Relaxed structures from a DFT study of Al on Si's site in Si (Fd-3m)

They can include metastable forms, forms that only their symmetry keeps from distorting, and reference structures, such as a clean host or a free molecule. Many lattices were held, and may come from another functional. Learned potentials proposed many of the starting structures, and made any amorphous part.

A supercell with the defect (1 Al and 63 Si atoms, charge -1), relaxed in r2SCAN:
64
Lattice="10.8884 0 0 0 0 10.8885 0 -10.8885 0" pbc="T T T"
Si 0.681 -10.214 0.681
Si 6.131 -10.202 0.675
Si 3.401 -7.481 0.68
Si 8.843 -7.489 0.675
Si 0.654 -4.79 0.706
Si 6.119 -4.763 0.68
Si 3.432 -2.012 0.72
Si 8.852 -2.043 0.68
Si 4.763 -8.846 2.039
Si 10.212 -8.844 2.038
Si 2.028 -6.128 2.045
Si 7.489 -6.121 2.038
Si 10.204 -3.416 2.045
Si 7.487 -0.681 2.039
Si 4.777 -3.386 2.052
Si 2.058 -0.668 2.052
Si 3.398 -10.2 3.416
Si 8.849 -10.209 3.4
Si 0.686 -7.49 3.407
Si 6.124 -7.484 3.4
Si 3.402 -4.763 3.397
Si 8.843 -4.758 3.407
Si 0.681 -2.042 3.397
Si 6.133 -2.046 3.416
Si 2.039 -8.843 4.762
Si 7.486 -8.847 4.763
Si 4.763 -6.122 4.762
Si 10.212 -6.121 4.761
Si 2.042 -3.402 4.762
Si 7.489 -3.405 4.762
Si 4.76 -0.685 4.769
Si 10.211 -0.681 4.762
Si 0.685 -10.201 6.117
Si 6.121 -10.212 6.129
Si 3.399 -7.497 6.118
Si 8.848 -7.485 6.125
Si 0.681 -4.763 6.131
Si 6.132 -4.759 6.117
Si 3.397 -2.047 6.137
Si 8.835 -2.045 6.118
Si 4.76 -8.851 7.491
Si 10.21 -8.847 7.486
Si 2.058 -6.135 7.474
Si 7.486 -6.123 7.486
Si 4.771 -3.422 7.48
Si 10.198 -3.386 7.474
Si 2.023 -0.674 7.48
Si 7.481 -0.684 7.491
Si 0.68 -7.481 8.847
Si 3.432 -4.802 8.819
Si 8.852 -4.764 8.847
Si 0.642 -2.012 8.819
Si 3.397 -10.22 8.852
Si 8.834 -10.2 8.853
Si 6.133 -7.498 8.853
Si 6.113 -2.047 8.852
Si 2.042 -8.845 10.207
Si 7.488 -8.844 10.212
Si 4.777 -6.135 10.193
Si 10.204 -6.129 10.221
Al 2.05 -3.395 10.201
Si 7.488 -3.402 10.207
Si 4.769 -0.675 10.225
Si 10.197 -0.667 10.193

A supercell with the defect (1 Al and 63 Si atoms, charge -1), relaxed in HSE06:
64
Lattice="10.8884 0 0 0 0 10.8885 0 -10.8885 0" pbc="T T T"
Si 0.681 -10.214 0.68
Si 6.131 -10.202 0.676
Si 3.401 -7.48 0.68
Si 8.842 -7.491 0.676
Si 0.653 -4.791 0.707
Si 6.118 -4.763 0.68
Si 3.432 -2.012 0.72
Si 8.852 -2.043 0.68
Si 4.763 -8.846 2.039
Si 10.212 -8.844 2.038
Si 2.028 -6.129 2.046
Si 7.489 -6.121 2.038
Si 10.204 -3.416 2.046
Si 7.487 -0.681 2.039
Si 4.777 -3.386 2.052
Si 2.058 -0.667 2.052
Si 3.397 -10.2 3.416
Si 8.848 -10.209 3.401
Si 0.686 -7.491 3.407
Si 6.123 -7.484 3.401
Si 3.402 -4.763 3.397
Si 8.842 -4.758 3.407
Si 0.681 -2.043 3.397
Si 6.133 -2.046 3.416
Si 2.04 -8.843 4.762
Si 7.486 -8.847 4.763
Si 4.763 -6.122 4.762
Si 10.212 -6.121 4.761
Si 2.042 -3.402 4.762
Si 7.49 -3.404 4.762
Si 4.76 -0.684 4.768
Si 10.211 -0.681 4.762
Si 0.684 -10.201 6.117
Si 6.121 -10.212 6.129
Si 3.399 -7.497 6.119
Si 8.848 -7.485 6.125
Si 0.681 -4.764 6.131
Si 6.132 -4.76 6.117
Si 3.397 -2.047 6.137
Si 8.835 -2.045 6.118
Si 4.761 -8.851 7.49
Si 10.21 -8.846 7.486
Si 2.059 -6.135 7.474
Si 7.487 -6.122 7.486
Si 4.771 -3.421 7.479
Si 10.198 -3.386 7.473
Si 2.023 -0.673 7.479
Si 7.482 -0.684 7.49
Si 0.68 -7.48 8.847
Si 3.432 -4.802 8.819
Si 8.852 -4.764 8.847
Si 0.642 -2.012 8.819
Si 3.397 -10.22 8.852
Si 8.834 -10.2 8.852
Si 6.133 -7.498 8.852
Si 6.113 -2.047 8.852
Si 2.042 -8.845 10.206
Si 7.488 -8.845 10.211
Si 4.777 -6.135 10.192
Si 10.203 -6.13 10.221
Al 2.049 -3.395 10.201
Si 7.488 -3.402 10.206
Si 4.77 -0.675 10.226
Si 10.197 -0.667 10.192

A supercell with the defect (1 Al and 63 Si atoms, charge -1), relaxed in PBEsol:
64
Lattice="10.8884 0 0 0 0 10.8885 0 -10.8885 0" pbc="T T T"
Si 0.681 -10.214 0.68
Si 6.131 -10.202 0.675
Si 3.401 -7.48 0.68
Si 8.844 -7.489 0.675
Si 0.655 -4.789 0.705
Si 6.119 -4.763 0.68
Si 3.432 -2.012 0.722
Si 8.853 -2.043 0.68
Si 4.763 -8.846 2.039
Si 10.212 -8.843 2.038
Si 2.028 -6.128 2.045
Si 7.489 -6.12 2.038
Si 10.205 -3.416 2.045
Si 7.486 -0.681 2.039
Si 4.778 -3.386 2.053
Si 2.058 -0.666 2.053
Si 3.398 -10.199 3.417
Si 8.848 -10.209 3.4
Si 0.687 -7.489 3.406
Si 6.124 -7.484 3.4
Si 3.402 -4.763 3.397
Si 8.843 -4.758 3.406
Si 0.681 -2.042 3.397
Si 6.134 -2.046 3.417
Si 2.039 -8.842 4.762
Si 7.485 -8.847 4.763
Si 4.763 -6.122 4.762
Si 10.212 -6.121 4.76
Si 2.042 -3.402 4.762
Si 7.49 -3.405 4.762
Si 4.759 -0.685 4.77
Si 10.211 -0.681 4.762
Si 0.685 -10.2 6.116
Si 6.121 -10.212 6.129
Si 3.399 -7.498 6.118
Si 8.848 -7.485 6.125
Si 0.681 -4.763 6.131
Si 6.132 -4.759 6.116
Si 3.396 -2.048 6.139
Si 8.834 -2.045 6.118
Si 4.76 -8.852 7.492
Si 10.21 -8.847 7.486
Si 2.058 -6.135 7.473
Si 7.486 -6.123 7.485
Si 4.77 -3.423 7.479
Si 10.197 -3.386 7.473
Si 2.022 -0.674 7.48
Si 7.481 -0.685 7.492
Si 0.68 -7.48 8.846
Si 3.432 -4.804 8.819
Si 8.853 -4.764 8.846
Si 0.64 -2.012 8.819
Si 3.397 -10.221 8.853
Si 8.833 -10.199 8.853
Si 6.134 -7.499 8.852
Si 6.112 -2.048 8.853
Si 2.042 -8.844 10.206
Si 7.488 -8.844 10.213
Si 4.778 -6.136 10.193
Si 10.204 -6.129 10.221
Al 2.051 -3.394 10.2
Si 7.488 -3.402 10.206
Si 4.769 -0.676 10.226
Si 10.196 -0.666 10.193

A supercell with the defect (1 Al and 63 Si atoms, charge -1), relaxed in RPBE:
64
Lattice="10.8884 0 0 0 0 10.8885 0 -10.8885 0" pbc="T T T"
Si 0.681 -10.214 0.68
Si 6.131 -10.202 0.676
Si 3.401 -7.48 0.68
Si 8.843 -7.489 0.676
Si 0.656 -4.788 0.705
Si 6.119 -4.763 0.68
Si 3.431 -2.013 0.72
Si 8.853 -2.043 0.68
Si 4.763 -8.846 2.039
Si 10.212 -8.844 2.038
Si 2.028 -6.128 2.045
Si 7.489 -6.121 2.038
Si 10.205 -3.416 2.045
Si 7.486 -0.681 2.039
Si 4.777 -3.387 2.053
Si 2.058 -0.667 2.053
Si 3.398 -10.199 3.416
Si 8.848 -10.209 3.4
Si 0.686 -7.489 3.406
Si 6.124 -7.484 3.4
Si 3.402 -4.763 3.397
Si 8.843 -4.758 3.406
Si 0.681 -2.042 3.397
Si 6.133 -2.046 3.416
Si 2.039 -8.843 4.762
Si 7.485 -8.847 4.763
Si 4.763 -6.122 4.762
Si 10.212 -6.121 4.76
Si 2.042 -3.402 4.762
Si 7.49 -3.405 4.762
Si 4.759 -0.685 4.769
Si 10.21 -0.681 4.762
Si 0.685 -10.201 6.117
Si 6.121 -10.212 6.129
Si 3.4 -7.498 6.118
Si 8.848 -7.485 6.125
Si 0.681 -4.763 6.131
Si 6.132 -4.759 6.116
Si 3.397 -2.047 6.138
Si 8.835 -2.044 6.118
Si 4.76 -8.852 7.491
Si 10.21 -8.847 7.486
Si 2.058 -6.135 7.474
Si 7.486 -6.123 7.485
Si 4.77 -3.422 7.48
Si 10.198 -3.386 7.474
Si 2.022 -0.674 7.48
Si 7.481 -0.684 7.491
Si 0.68 -7.48 8.847
Si 3.432 -4.802 8.82
Si 8.853 -4.764 8.847
Si 0.642 -2.013 8.82
Si 3.397 -10.22 8.852
Si 8.834 -10.199 8.852
Si 6.133 -7.499 8.852
Si 6.112 -2.047 8.852
Si 2.042 -8.845 10.207
Si 7.488 -8.845 10.213
Si 4.777 -6.136 10.193
Si 10.204 -6.129 10.221
Al 2.05 -3.394 10.2
Si 7.488 -3.402 10.207
Si 4.768 -0.676 10.226
Si 10.197 -0.667 10.193
